Relaxed structures from a DFT study of CoSi2 (Fm-3m); fluorite-type structure, in compression along [100]

They can include metastable forms, forms that only their symmetry keeps from distorting, and reference structures, such as a clean host or a free molecule. Many lattices were held, and may come from another functional.

The crystal (CoSi2), relaxed in r2SCAN with its compressive strain held at 0.8% and its other strains free:
{"group": "I4/mmm", "cell": {"a": 3.768, "c": 5.27}, "sites": [["Co", "2a", 0, 0, 0], ["Si", "4d", 0, 0.5, 0.25]]}

The crystal (CoSi2), relaxed in r2SCAN with its compressive strain held at 2% and its other strains free:
{"group": "I4/mmm", "cell": {"a": 3.785, "c": 5.206}, "sites": [["Co", "2a", 0, 0, 0], ["Si", "4d", 0, 0.5, 0.25]]}

The crystal (CoSi2), relaxed in r2SCAN with its compressive strain held at 4% and its other strains free:
{"group": "I4/mmm", "cell": {"a": 3.814, "c": 5.1}, "sites": [["Co", "2a", 0, 0, 0], ["Si", "4d", 0, 0.5, 0.25]]}

The crystal (CoSi2), relaxed in r2SCAN with its compressive strain held at 6% and its other strains free:
{"group": "I4/mmm", "cell": {"a": 3.843, "c": 4.994}, "sites": [["Co", "2a", 0, 0, 0], ["Si", "4d", 0, 0.5, 0.25]]}

The crystal (CoSi2), relaxed in r2SCAN with its compressive strain held at 8% and its other strains free:
{"group": "I4/mmm", "cell": {"a": 3.873, "c": 4.888}, "sites": [["Co", "2a", 0, 0, 0], ["Si", "4d", 0, 0.5, 0.25]]}

The crystal (CoSi2), relaxed in r2SCAN with its compressive strain held at 10% and its other strains free:
{"group": "I4/mmm", "cell": {"a": 3.902, "c": 4.781}, "sites": [["Co", "2a", 0, 0, 0], ["Si", "4d", 0, 0.5, 0.25]]}

The crystal (CoSi2), relaxed in r2SCAN with its compressive strain held at 12% and its other strains free:
{"group": "I4/mmm", "cell": {"a": 3.932, "c": 4.675}, "sites": [["Co", "2a", 0, 0, 0], ["Si", "4d", 0, 0.5, 0.25]]}

The crystal (CoSi2), relaxed in r2SCAN with its compressive strain held at 14% and its other strains free:
{"group": "I4/mmm", "cell": {"a": 3.961, "c": 4.569}, "sites": [["Co", "2a", 0, 0, 0], ["Si", "4d", 0, 0.5, 0.25]]}

The crystal (CoSi2), relaxed in r2SCAN with its compressive strain held at 16% and its other strains free:
{"group": "I4/mmm", "cell": {"a": 3.993, "c": 4.463}, "sites": [["Co", "2a", 0, 0, 0], ["Si", "4d", 0, 0.5, 0.25]]}

The crystal (CoSi2), relaxed in r2SCAN with its compressive strain held at 18% and its other strains free:
{"group": "I4/mmm", "cell": {"a": 4.024, "c": 4.356}, "sites": [["Co", "2a", 0, 0, 0], ["Si", "4d", 0, 0.5, 0.25]]}

The crystal (CoSi2), relaxed in r2SCAN with its compressive strain held at 20% and its other strains free:
{"group": "I4/mmm", "cell": {"a": 4.056, "c": 4.25}, "sites": [["Co", "2a", 0, 0, 0], ["Si", "4d", 0, 0.5, 0.25]]}

The crystal (CoSi2), relaxed in r2SCAN with its compressive strain held at 22% and its other strains free:
{"group": "I4/mmm", "cell": {"a": 4.091, "c": 4.144}, "sites": [["Co", "2a", 0, 0, 0], ["Si", "4d", 0, 0.5, 0.25]]}

The crystal (CoSi2), relaxed in r2SCAN with its compressive strain held at 24% and its other strains free:
{"group": "I4/mmm", "cell": {"a": 4.132, "c": 4.038}, "sites": [["Co", "2a", 0, 0, 0], ["Si", "4d", 0, 0.5, 0.25]]}

The crystal (CoSi2), relaxed in r2SCAN with its compressive strain held at 26% and its other strains free:
{"group": "I4/mmm", "cell": {"a": 4.177, "c": 3.931}, "sites": [["Co", "2a", 0, 0, 0], ["Si", "4d", 0, 0.5, 0.25]]}

The crystal (CoSi2), relaxed in r2SCAN with its compressive strain held at 28% and its other strains free:
{"group": "I4/mmm", "cell": {"a": 4.235, "c": 3.825}, "sites": [["Co", "2a", 0, 0, 0], ["Si", "4d", 0, 0.5, 0.25]]}

The crystal (CoSi2), relaxed in r2SCAN with its compressive strain held at 30% and its other strains free:
{"group": "I4/mmm", "cell": {"a": 4.297, "c": 3.719}, "sites": [["Co", "2a", 0, 0, 0], ["Si", "4d", 0, 0.5, 0.25]]}

The crystal (CoSi2), relaxed in PBEsol with its compressive strain held at 0.8% and its other strains free:
{"group": "I4/mmm", "cell": {"a": 3.769, "c": 5.272}, "sites": [["Co", "2a", 0, 0, 0], ["Si", "4d", 0, 0.5, 0.25]]}

The crystal (CoSi2), relaxed in PBEsol with its compressive strain held at 2% and its other strains free:
{"group": "I4/mmm", "cell": {"a": 3.787, "c": 5.209}, "sites": [["Co", "2a", 0, 0, 0], ["Si", "4d", 0, 0.5, 0.25]]}

The crystal (CoSi2), relaxed in PBEsol with its compressive strain held at 4% and its other strains free:
{"group": "I4/mmm", "cell": {"a": 3.816, "c": 5.102}, "sites": [["Co", "2a", 0, 0, 0], ["Si", "4d", 0, 0.5, 0.25]]}

The crystal (CoSi2), relaxed in PBEsol with its compressive strain held at 6% and its other strains free:
{"group": "I4/mmm", "cell": {"a": 3.845, "c": 4.996}, "sites": [["Co", "2a", 0, 0, 0], ["Si", "4d", 0, 0.5, 0.25]]}

The crystal (CoSi2), relaxed in PBEsol with its compressive strain held at 8% and its other strains free:
{"group": "I4/mmm", "cell": {"a": 3.875, "c": 4.89}, "sites": [["Co", "2a", 0, 0, 0], ["Si", "4d", 0, 0.5, 0.25]]}

The crystal (CoSi2), relaxed in PBEsol with its compressive strain held at 10% and its other strains free:
{"group": "I4/mmm", "cell": {"a": 3.904, "c": 4.783}, "sites": [["Co", "2a", 0, 0, 0], ["Si", "4d", 0, 0.5, 0.25]]}

The crystal (CoSi2), relaxed in PBEsol with its compressive strain held at 12% and its other strains free:
{"group": "I4/mmm", "cell": {"a": 3.933, "c": 4.677}, "sites": [["Co", "2a", 0, 0, 0], ["Si", "4d", 0, 0.5, 0.25]]}

The crystal (CoSi2), relaxed in PBEsol with its compressive strain held at 14% and its other strains free:
{"group": "I4/mmm", "cell": {"a": 3.962, "c": 4.571}, "sites": [["Co", "2a", 0, 0, 0], ["Si", "4d", 0, 0.5, 0.25]]}

The crystal (CoSi2), relaxed in PBEsol with its compressive strain held at 16% and its other strains free:
{"group": "I4/mmm", "cell": {"a": 3.992, "c": 4.464}, "sites": [["Co", "2a", 0, 0, 0], ["Si", "4d", 0, 0.5, 0.25]]}

The crystal (CoSi2), relaxed in PBEsol with its compressive strain held at 18% and its other strains free:
{"group": "I4/mmm", "cell": {"a": 4.023, "c": 4.358}, "sites": [["Co", "2a", 0, 0, 0], ["Si", "4d", 0, 0.5, 0.25]]}

The crystal (CoSi2), relaxed in PBEsol with its compressive strain held at 20% and its other strains free:
{"group": "I4/mmm", "cell": {"a": 4.054, "c": 4.252}, "sites": [["Co", "2a", 0, 0, 0], ["Si", "4d", 0, 0.5, 0.25]]}

The crystal (CoSi2), relaxed in PBEsol with its compressive strain held at 22% and its other strains free:
{"group": "I4/mmm", "cell": {"a": 4.087, "c": 4.146}, "sites": [["Co", "2a", 0, 0, 0], ["Si", "4d", 0, 0.5, 0.25]]}

The crystal (CoSi2), relaxed in PBEsol with its compressive strain held at 24% and its other strains free:
{"group": "I4/mmm", "cell": {"a": 4.127, "c": 4.039}, "sites": [["Co", "2a", 0, 0, 0], ["Si", "4d", 0, 0.5, 0.25]]}

The crystal (CoSi2), relaxed in PBEsol with its compressive strain held at 26% and its other strains free:
{"group": "I4/mmm", "cell": {"a": 4.168, "c": 3.933}, "sites": [["Co", "2a", 0, 0, 0], ["Si", "4d", 0, 0.5, 0.25]]}

The crystal (CoSi2), relaxed in PBEsol with its compressive strain held at 28% and its other strains free:
{"group": "I4/mmm", "cell": {"a": 4.224, "c": 3.827}, "sites": [["Co", "2a", 0, 0, 0], ["Si", "4d", 0, 0.5, 0.25]]}

The crystal (CoSi2), relaxed in PBEsol with its compressive strain held at 30% and its other strains free:
{"group": "I4/mmm", "cell": {"a": 4.285, "c": 3.72}, "sites": [["Co", "2a", 0, 0, 0], ["Si", "4d", 0, 0.5, 0.25]]}

The crystal (CoSi2), relaxed in RPBE with its compressive strain held at 0.8% and its other strains free:
{"group": "I4/mmm", "cell": {"a": 3.82, "c": 5.343}, "sites": [["Co", "2a", 0, 0, 0], ["Si", "4d", 0, 0.5, 0.25]]}

The crystal (CoSi2), relaxed in RPBE with its compressive strain held at 2% and its other strains free:
{"group": "I4/mmm", "cell": {"a": 3.838, "c": 5.278}, "sites": [["Co", "2a", 0, 0, 0], ["Si", "4d", 0, 0.5, 0.25]]}

The crystal (CoSi2), relaxed in RPBE with its compressive strain held at 4% and its other strains free:
{"group": "I4/mmm", "cell": {"a": 3.868, "c": 5.171}, "sites": [["Co", "2a", 0, 0, 0], ["Si", "4d", 0, 0.5, 0.25]]}

The crystal (CoSi2), relaxed in RPBE with its compressive strain held at 6% and its other strains free:
{"group": "I4/mmm", "cell": {"a": 3.899, "c": 5.063}, "sites": [["Co", "2a", 0, 0, 0], ["Si", "4d", 0, 0.5, 0.25]]}

The crystal (CoSi2), relaxed in RPBE with its compressive strain held at 8% and its other strains free:
{"group": "I4/mmm", "cell": {"a": 3.929, "c": 4.955}, "sites": [["Co", "2a", 0, 0, 0], ["Si", "4d", 0, 0.5, 0.25]]}

The crystal (CoSi2), relaxed in RPBE with its compressive strain held at 10% and its other strains free:
{"group": "I4/mmm", "cell": {"a": 3.959, "c": 4.847}, "sites": [["Co", "2a", 0, 0, 0], ["Si", "4d", 0, 0.5, 0.25]]}

The crystal (CoSi2), relaxed in RPBE with its compressive strain held at 12% and its other strains free:
{"group": "I4/mmm", "cell": {"a": 3.99, "c": 4.74}, "sites": [["Co", "2a", 0, 0, 0], ["Si", "4d", 0, 0.5, 0.25]]}

The crystal (CoSi2), relaxed in RPBE with its compressive strain held at 14% and its other strains free:
{"group": "I4/mmm", "cell": {"a": 4.02, "c": 4.632}, "sites": [["Co", "2a", 0, 0, 0], ["Si", "4d", 0, 0.5, 0.25]]}

The crystal (CoSi2), relaxed in RPBE with its compressive strain held at 16% and its other strains free:
{"group": "I4/mmm", "cell": {"a": 4.051, "c": 4.524}, "sites": [["Co", "2a", 0, 0, 0], ["Si", "4d", 0, 0.5, 0.25]]}

The crystal (CoSi2), relaxed in RPBE with its compressive strain held at 18% and its other strains free:
{"group": "I4/mmm", "cell": {"a": 4.084, "c": 4.416}, "sites": [["Co", "2a", 0, 0, 0], ["Si", "4d", 0, 0.5, 0.25]]}

The crystal (CoSi2), relaxed in RPBE with its compressive strain held at 20% and its other strains free:
{"group": "I4/mmm", "cell": {"a": 4.117, "c": 4.309}, "sites": [["Co", "2a", 0, 0, 0], ["Si", "4d", 0, 0.5, 0.25]]}

The crystal (CoSi2), relaxed in RPBE with its compressive strain held at 22% and its other strains free:
{"group": "I4/mmm", "cell": {"a": 4.153, "c": 4.201}, "sites": [["Co", "2a", 0, 0, 0], ["Si", "4d", 0, 0.5, 0.25]]}

The crystal (CoSi2), relaxed in RPBE with its compressive strain held at 24% and its other strains free:
{"group": "I4/mmm", "cell": {"a": 4.193, "c": 4.093}, "sites": [["Co", "2a", 0, 0, 0], ["Si", "4d", 0, 0.5, 0.25]]}

The crystal (CoSi2), relaxed in RPBE with its compressive strain held at 26% and its other strains free:
{"group": "I4/mmm", "cell": {"a": 4.239, "c": 3.986}, "sites": [["Co", "2a", 0, 0, 0], ["Si", "4d", 0, 0.5, 0.25]]}

The crystal (CoSi2), relaxed in RPBE with its compressive strain held at 28% and its other strains free:
{"group": "I4/mmm", "cell": {"a": 4.301, "c": 3.878}, "sites": [["Co", "2a", 0, 0, 0], ["Si", "4d", 0, 0.5, 0.25]]}

The crystal (CoSi2), relaxed in RPBE with its compressive strain held at 30% and its other strains free:
{"group": "I4/mmm", "cell": {"a": 4.366, "c": 3.77}, "sites": [["Co", "2a", 0, 0, 0], ["Si", "4d", 0, 0.5, 0.25]]}
